Relaxed crystal structures

Pd3Bi2Te2 (C2/m), relaxed in r2SCAN:
{"group": "C2/m", "cell": {"a": 11.908, "b": 8.815, "c": 8.779, "beta": 132.92}, "sites": [["Pd", "4e", 0.25, 0.25, 0], ["Pd", "4g", 0, 0.2071, 0], ["Pd", "4i", 0.2175, 0, 0.6868], ["Bi", "4i", 0.0178, 0, 0.766], ["Bi", "4i", 0.4645, 0, 0.1529], ["Te", "8j", 0.2059, 0.297, 0.6671]]}

Ca3Pd6Bi5 (Immm), relaxed in r2SCAN:
{"group": "Immm", "cell": {"a": 4.783, "b": 10.232, "c": 13.065}, "sites": [["Ca", "2a", 0, 0, 0], ["Ca", "4i", 0, 0, 0.3042], ["Pd", "4h", 0, 0.1563, 0.5], ["Pd", "8l", 0, 0.2755, 0.1196], ["Bi", "2d", 0.5, 0, 0.5], ["Bi", "8l", 0, 0.3429, 0.3338]]}

Ca3Pd6Bi5 (Pmmn), relaxed in r2SCAN:
{"group": "Pmmn", "origin": 2, "cell": {"a": 14.202, "b": 4.59, "c": 9.943}, "sites": [["Ca", "4f", 0.0747, 0.25, 0.2412], ["Ca", "2b", 0.75, 0.25, 0.2248], ["Pd", "2a", 0.25, 0.25, 0.0146], ["Pd", "4f", 0.6018, 0.25, -0.0056], ["Pd", "4f", 0.055, 0.25, 0.5855], ["Pd", "2a", 0.25, 0.25, 0.5254], ["Bi", "4f", 0.0764, 0.25, 0.8632], ["Bi", "2b", 0.75, 0.25, 0.8199], ["Bi", "4f", 0.6312, 0.25, 0.5204]]}

BaPdBi (Pnma), relaxed in r2SCAN:
{"group": "Pnma", "cell": {"a": 8.406, "b": 5.043, "c": 8.169}, "sites": [["Ba", "4c", 0.0177, 0.25, 0.691], ["Pd", "4c", 0.3191, 0.25, 0.4164], ["Bi", "4c", 0.1798, 0.25, 0.0924]]}

BaPdBi (Pnma), relaxed in PBEsol:
{"group": "Pnma", "cell": {"a": 8.273, "b": 4.99, "c": 7.993}, "sites": [["Ba", "4c", 0.0191, 0.25, 0.6858], ["Pd", "4c", 0.3195, 0.25, 0.4146], ["Bi", "4c", 0.1752, 0.25, 0.0919]]}

Pd3Bi2As (Cmc21), relaxed in r2SCAN:
{"group": "Cmc2_1", "cell": {"a": 12.307, "b": 6.839, "c": 5.852}, "sites": [["Pd", "4a", 0, 0.0533, 0], ["Pd", "8b", 0.1247, 0.4564, 0.0148], ["Bi", "8b", 0.1749, 0.1633, 0.7006], ["As", "4a", 0, 0.3039, 0.3149]]}

Sr3Pd2Bi3 (Cmcm), relaxed in r2SCAN:
{"group": "Cmcm", "cell": {"a": 4.826, "b": 11.789, "c": 16.338}, "sites": [["Sr", "4c", 0, 0.1339, 0.25], ["Sr", "8f", 0, 0.4124, 0.1091], ["Pd", "8f", 0, 0.2989, 0.6022], ["Bi", "4c", 0, 0.8344, 0.25], ["Bi", "8f", 0, 0.128, 0.0347]]}
